Relaxed structures from a DFT study of interstitial C at the (110) twin boundary in MnP-type NiSi

They can include metastable forms and reference structures, such as a clean host or a free molecule. Learned potentials proposed many of the starting structures, and made any amorphous part.

A bicrystal and its third vector (72 Ni and 72 Si atoms), relaxed in r2SCAN:
144
Lattice="5.5689 6.1081 0 -5.5689 6.1081 0 0 0 25.0461" pbc="T T T"
Ni -0.31 5.517 0.007
Ni -0.31 11.626 0.007
Si -0.963 3.299 0.41
Si -0.963 9.407 0.41
Si -1.761 6.997 0.973
Si 3.808 6.997 0.973
Ni 0.386 1.607 1.336
Ni -2.459 4.82 1.301
Ni 3.11 4.82 1.301
Ni 0.386 7.715 1.336
Si -4.617 5.458 1.928
Si 0.952 5.458 1.928
Si 1.889 3.071 2.237
Si 1.889 9.18 2.237
Ni -0.347 3.753 2.73
Ni -0.347 9.861 2.73
Ni -3.113 6.891 2.861
Ni 2.456 6.891 2.861
Si -0.907 1.527 3.27
Si -0.907 7.635 3.27
Si -1.851 5.16 3.632
Si 3.718 5.16 3.632
Ni -2.441 2.936 4.193
Ni -5.224 5.916 4.158
Ni 0.345 5.916 4.158
Ni -2.441 9.044 4.193
Si 0.943 3.661 4.646
Si 0.943 9.769 4.646
Si -3.713 7.338 5.086
Si 1.856 7.338 5.086
Ni -0.342 1.963 5.526
Ni -0.342 8.071 5.526
Ni -3.122 5.081 5.576
Ni 2.447 5.081 5.576
Si -0.925 5.8 6.066
Si 4.644 5.8 6.066
Si -1.859 3.362 6.457
Si -1.859 9.47 6.457
Ni 0.337 4.081 6.948
Ni 0.337 10.189 6.948
Ni -2.443 7.2 6.997
Ni 3.126 7.2 6.997
Si 0.929 1.825 7.437
Si 0.929 7.933 7.437
Si -3.727 5.501 7.877
Si 1.842 5.501 7.877
Ni -0.343 6.226 8.33
Ni 5.226 6.226 8.33
Ni 2.44 3.246 8.365
Ni 2.44 9.354 8.365
Si -0.934 4.003 8.891
Si -0.934 10.111 8.891
Si -1.878 7.635 9.253
Si 3.691 7.635 9.253
Ni 0.329 2.271 9.662
Ni 0.329 8.379 9.662
Ni -2.437 5.409 9.793
Ni 3.131 5.409 9.793
Si -4.673 6.091 10.286
Si 0.896 6.091 10.286
Si 1.832 3.704 10.595
Si 1.832 9.812 10.595
Ni -0.326 4.342 11.222
Ni -3.171 7.556 11.187
Ni 2.398 7.556 11.187
Ni -0.326 10.45 11.222
Si -1.024 2.166 11.55
Si -1.024 8.274 11.55
Si -1.822 5.864 12.113
Si 3.747 5.864 12.113
Ni 0.31 0.591 12.53
Ni -2.474 3.645 12.516
Ni 3.095 3.645 12.516
Ni 0.31 6.699 12.53
Si 0.963 2.81 12.933
Si 0.963 8.918 12.933
Si -3.808 5.22 13.496
Si 1.761 5.22 13.496
Ni -3.11 7.396 13.825
Ni 2.459 7.396 13.825
Ni -0.386 4.502 13.859
Ni -0.386 10.61 13.859
Si -0.952 6.758 14.451
Si 4.617 6.758 14.451
Si -1.889 3.037 14.76
Si -1.889 9.145 14.76
Ni 0.347 2.355 15.253
Ni 0.347 8.464 15.253
Ni -2.456 5.325 15.385
Ni 3.113 5.325 15.385
Si 0.907 4.581 15.793
Si 0.907 10.689 15.793
Si -3.718 7.057 16.155
Si 1.851 7.057 16.155
Ni 2.441 3.172 16.716
Ni -0.345 6.3 16.681
Ni 5.224 6.3 16.681
Ni 2.441 9.28 16.716
Si -0.943 2.447 17.169
Si -0.943 8.555 17.169
Si -1.856 4.879 17.609
Si 3.713 4.879 17.609
Ni 0.342 4.145 18.049
Ni 0.342 10.254 18.049
Ni -2.447 7.135 18.099
Ni 3.122 7.135 18.099
Si -4.644 6.416 18.589
Si 0.925 6.416 18.589
Si 1.859 2.746 18.98
Si 1.859 8.854 18.98
Ni -0.337 2.027 19.471
Ni -3.126 5.017 19.52
Ni 2.443 5.017 19.52
Ni -0.337 8.135 19.471
Si -0.929 4.284 19.96
Si -0.929 10.392 19.96
Si -1.842 6.715 20.4
Si 3.727 6.715 20.4
Ni -2.44 2.862 20.888
Ni -5.226 5.99 20.853
Ni 0.343 5.99 20.853
Ni -2.44 8.97 20.888
Si 0.934 2.106 21.414
Si 0.934 8.214 21.414
Si -3.691 4.581 21.776
Si 1.878 4.581 21.776
Ni -0.329 3.837 22.185
Ni -0.329 9.945 22.185
Ni -3.131 6.807 22.316
Ni 2.437 6.807 22.316
Si -0.896 6.125 22.809
Si 4.673 6.125 22.809
Si -1.832 2.404 23.118
Si -1.832 8.512 23.118
Ni 0.326 1.766 23.745
Ni -2.398 4.661 23.71
Ni 3.171 4.661 23.71
Ni 0.326 7.874 23.745
Si 1.024 3.943 24.073
Si 1.024 10.051 24.073
Si -3.747 6.353 24.636
Si 1.822 6.353 24.636
Ni -3.095 8.572 25.04
Ni 2.474 8.572 25.04

A bicrystal and its third vector (36 Ni and 36 Si atoms), relaxed in r2SCAN:
72
Lattice="5.5689 0 0 0 6.1081 0 0 0 25.0492" pbc="T T T"
Ni 5.259 5.522 0.006
Si 4.607 3.303 0.41
Si 3.809 0.893 0.972
Ni 0.386 1.611 1.336
Ni 3.111 4.824 1.302
Si 0.953 5.462 1.928
Si 1.889 3.076 2.238
Ni 5.223 3.756 2.73
Ni 2.456 0.786 2.861
Si 4.662 1.529 3.27
Si 3.718 5.163 3.632
Ni 3.128 2.938 4.195
Ni 0.345 5.918 4.159
Si 0.943 3.661 4.647
Si 1.856 1.231 5.086
Ni 5.228 1.963 5.527
Ni 2.448 5.082 5.575
Si 4.644 5.8 6.067
Si 3.71 3.363 6.458
Ni 0.337 4.08 6.949
Ni 3.126 1.091 6.998
Si 0.929 1.823 7.439
Si 1.841 5.501 7.877
Ni 5.225 0.116 8.33
Ni 2.44 3.244 8.366
Si 4.635 3.999 8.892
Si 3.691 1.525 9.255
Ni 0.328 2.268 9.664
Ni 3.131 5.406 9.794
Si 0.896 6.087 10.287
Si 1.832 3.7 10.597
Ni 2.398 1.443 11.189
Ni 5.242 4.338 11.222
Si 4.545 2.161 11.552
Si 3.747 5.859 12.115
Ni 0.31 0.586 12.531
Ni 3.094 3.64 12.518
Si 0.962 2.805 12.935
Si 1.76 5.215 13.497
Ni 2.458 1.284 13.827
Ni 5.182 4.497 13.861
Si 4.616 0.646 14.452
Si 3.68 3.033 14.762
Ni 0.346 2.352 15.255
Ni 3.113 5.322 15.385
Si 0.907 4.579 15.795
Si 1.851 0.945 16.157
Ni 5.224 0.19 16.683
Ni 2.441 3.17 16.719
Si 4.626 2.447 17.172
Si 3.713 4.877 17.61
Ni 3.121 1.026 18.1
Ni 0.341 4.145 18.051
Si 0.925 0.309 18.591
Si 1.859 2.745 18.983
Ni 5.232 2.028 19.474
Ni 2.443 5.017 19.522
Si 4.64 4.285 19.964
Si 3.728 0.607 20.402
Ni 3.129 2.864 20.89
Ni 0.344 5.993 20.855
Si 0.934 2.109 21.417
Si 1.878 4.583 21.779
Ni 5.241 3.84 22.189
Ni 2.438 0.702 22.319
Si 4.673 0.021 22.811
Si 3.737 2.408 23.121
Ni 0.327 1.77 23.747
Ni 3.171 4.665 23.713
Si 1.024 3.948 24.077
Si 1.822 0.249 24.639
Ni 2.474 2.468 25.043
